Relaxed structures from a DFT study of the gas-phase protolysis MoO2Cl2 + (CH3)3CNH2 → MoO2((CH3)3CNH)Cl + HCl

They can include metastable forms and fragments. Learned potentials proposed many of the starting structures.

A free molecule (4 C, 1 Cl, 10 H, 1 Mo, 1 N and 2 O atoms, singlet), relaxed in ωB97X-D3(BJ):
19
pbc="F F F"
Mo -0.014 0.027 -2.508
C -0.932 1.073 0.445
H -1.403 1.236 1.427
H -1.734 0.831 -0.269
H -0.448 2.011 0.132
C 0.094 -0.062 0.536
C -0.592 -1.382 0.905
H -1.088 -1.301 1.885
H -1.352 -1.642 0.151
H 0.142 -2.202 0.956
C 1.183 0.293 1.554
H 1.94 -0.507 1.616
H 0.744 0.418 2.556
H 1.687 1.231 1.275
N 0.749 -0.212 -0.784
H 1.654 -0.667 -0.726
Cl 0.134 2.219 -3.107
O 0.859 -0.923 -3.566
O -1.623 -0.441 -2.479

The reactants' complex (4 C, 2 Cl, 11 H, 1 Mo, 1 N and 2 O atoms, singlet), relaxed in ωB97X-D3(BJ):
21
pbc="F F F"
Mo -0.744 1.868 1.644
Cl -1.297 3.353 3.288
Cl -2.966 1.969 0.882
O 0.499 2.655 0.86
O -0.131 0.587 2.519
C -0.038 -1.757 0.416
H -1.047 -2.157 0.224
H 0.039 -1.488 1.478
H 0.686 -2.56 0.207
C 0.254 -0.555 -0.483
C 0.104 -0.948 -1.959
H 0.308 -0.09 -2.62
H 0.816 -1.747 -2.216
H -0.912 -1.318 -2.171
C 1.652 0.006 -0.224
H 1.83 0.92 -0.809
H 2.403 -0.743 -0.517
H 1.797 0.244 0.839
N -0.775 0.502 -0.189
H -1.701 0.082 -0.218
H -0.775 1.179 -0.951
